Relaxed structures: Immm RbO(011) on F-43m ZnTe(110)

4 cells of RbO(011) on 3 of ZnTe(110), with [100] along [1-10]; the film is strained by +3.9% and −0.9% in the plane and −0.9% along its normal. The learned potential PET-MAD placed the film on the substrate, for up to three pairs of terminations. DFT then relaxed up to 6 Å on each side of the interface, with the rest of the substrate held and the rest of the film rigid, and the same atoms of each slab alone.

The interface (32 O, 32 Rb, 27 Te and 27 Zn atoms), relaxed in r2SCAN+rVV10:
118
Lattice="4.303 0 0 0 18.256 0 0 0 50.4" pbc="T T F"
Te 2.148 4.4 6.913
Te 2.148 10.485 6.913
Te 2.148 16.57 6.913
Zn 4.298 5.62 7.641
Zn 4.298 11.705 7.641
Zn 4.298 17.79 7.641
Zn 2.15 3.059 9.173
Zn 2.15 9.144 9.173
Zn 2.15 15.23 9.173
Te 4.3 1.528 9.278
Te 4.3 7.614 9.278
Te 4.3 13.699 9.278
Te 2.152 4.547 11.381
Zn 0.001 6.075 11.425
Te 2.152 10.633 11.381
Zn 0.001 12.16 11.425
Te 2.152 16.718 11.381
Zn 0.001 18.245 11.425
Te 0 1.521 13.548
Zn 2.151 3.043 13.548
Te 0 7.607 13.548
Zn 2.151 9.128 13.548
Te 0 13.692 13.548
Zn 2.151 15.213 13.548
Zn 0 0 15.699
Te 2.151 4.564 15.699
Zn 0 6.085 15.699
Te 2.151 10.649 15.699
Zn 0 12.171 15.699
Te 2.151 16.735 15.699
Te 0 1.521 17.851
Zn 2.151 3.043 17.851
Te 0 7.607 17.851
Zn 2.151 9.128 17.851
Te 0 13.692 17.851
Zn 2.151 15.213 17.851
Te 2.154 4.516 20.045
Zn 0.002 6.038 19.957
Te 2.154 10.639 20.01
Zn 0.002 12.172 19.991
Te 2.154 16.727 20.029
Zn 0.002 18.25 19.986
Te 0.003 7.566 22.107
Te 0.003 13.742 22.126
Te 0.004 1.515 22.16
Zn 2.155 9.096 22.16
Zn 2.155 3.064 22.282
Zn 2.155 15.291 22.27
Zn 0.003 5.555 23.715
Zn 0.002 11.725 23.716
Zn 0.006 17.754 23.765
Te 2.154 10.482 24.372
Te 2.155 4.401 24.565
Te 2.158 16.586 24.58
Rb 2.164 1.646 27.591
Rb 0.018 15.307 27.649
Rb 0.015 6.165 27.675
Rb 2.165 10.724 27.894
O 0.012 3.408 28.295
O 2.169 17.118 28.282
O 2.167 7.933 28.366
O 0.013 12.527 28.374
O 0.013 2.324 29.32
O 2.169 16.067 29.339
O 2.167 6.862 29.405
O 0.013 11.529 29.483
Rb 2.163 4.128 29.904
Rb 0.015 8.675 29.949
Rb 0.018 17.869 29.891
Rb 2.165 13.348 29.952
Rb 0.017 2.359 32.241
Rb 2.17 16.063 32.247
Rb 2.169 6.908 32.267
Rb 0.018 11.482 32.269
O 2.169 4.104 32.733
O 0.017 8.668 32.733
O 2.169 13.232 32.733
O 0.017 17.796 32.733
O 2.17 3.206 33.947
O 0.019 7.77 33.947
O 2.17 12.334 33.947
O 0.019 16.898 33.947
Rb 2.17 0.368 34.427
Rb 0.018 4.931 34.427
Rb 2.17 9.495 34.427
Rb 0.018 14.059 34.427
Rb 2.166 3.137 36.761
Rb 0.015 7.701 36.761
Rb 2.166 12.265 36.761
Rb 0.015 16.829 36.761
O 2.169 0.291 37.235
O 0.017 4.855 37.235
O 2.169 9.419 37.235
O 0.017 13.983 37.235
O 0.019 3.956 38.449
O 2.17 8.52 38.449
O 0.019 13.084 38.449
O 2.17 17.648 38.449
Rb 0.018 1.118 38.929
Rb 2.17 5.682 38.929
Rb 0.018 10.246 38.929
Rb 2.17 14.81 38.929
Rb 0.004 3.906 41.265
Rb 2.155 8.47 41.265
Rb 0.004 13.034 41.265
Rb 2.155 17.598 41.265
O 0.009 1.108 41.77
O 2.16 5.672 41.77
O 0.009 10.236 41.77
O 2.16 14.8 41.77
O 0.011 0.12 42.919
O 2.162 4.684 42.919
O 0.011 9.248 42.919
O 2.162 13.812 42.919
Rb 2.165 1.868 43.442
Rb 0.014 6.432 43.442
Rb 2.165 10.996 43.442
Rb 0.014 15.56 43.442

The strained slab of Immm RbO(011) alone (32 O and 32 Rb atoms), relaxed in r2SCAN+rVV10:
64
Lattice="4.303 0 0 0 18.256 0 0 0 28.8" pbc="T T F"
Rb 2.19 1.631 6.551
Rb 0.029 6.196 6.552
Rb 2.189 10.76 6.553
Rb 0.034 15.324 6.551
O 0.038 3.407 7.111
O 2.179 7.972 7.111
O 0.039 12.537 7.111
O 2.185 17.1 7.111
O 0.037 2.357 8.192
O 2.179 6.922 8.194
O 0.037 11.487 8.194
O 2.185 16.05 8.192
Rb 2.188 4.167 8.743
Rb 0.026 8.732 8.744
Rb 2.189 13.297 8.745
Rb 0.032 17.86 8.744
Rb 0.022 2.381 11.073
Rb 2.172 6.945 11.073
Rb 0.023 11.509 11.072
Rb 2.173 16.073 11.073
O 2.171 4.131 11.545
O 0.019 8.695 11.545
O 2.171 13.259 11.545
O 0.019 17.823 11.545
O 2.173 3.232 12.759
O 0.021 7.796 12.759
O 2.173 12.36 12.759
O 0.021 16.924 12.759
Rb 2.172 0.394 13.238
Rb 0.021 4.958 13.238
Rb 2.172 9.522 13.238
Rb 0.021 14.086 13.238
Rb 2.169 3.163 15.573
Rb 0.017 7.727 15.573
Rb 2.169 12.291 15.573
Rb 0.017 16.855 15.573
O 2.171 0.317 16.047
O 0.019 4.881 16.047
O 2.171 9.445 16.047
O 0.019 14.009 16.047
O 0.021 3.983 17.261
O 2.173 8.546 17.261
O 0.021 13.111 17.261
O 2.173 17.674 17.261
Rb 0.021 1.144 17.741
Rb 2.172 5.708 17.741
Rb 0.021 10.272 17.741
Rb 2.172 14.836 17.741
Rb 0.006 3.933 20.077
Rb 2.157 8.496 20.077
Rb 0.006 13.06 20.077
Rb 2.157 17.625 20.077
O 0.011 1.134 20.581
O 2.163 5.698 20.581
O 0.011 10.262 20.581
O 2.163 14.826 20.581
O 0.013 0.146 21.731
O 2.164 4.71 21.731
O 0.013 9.274 21.731
O 2.164 13.838 21.731
Rb 2.167 1.894 22.254
Rb 0.016 6.458 22.254
Rb 2.167 11.022 22.254
Rb 0.016 15.586 22.254
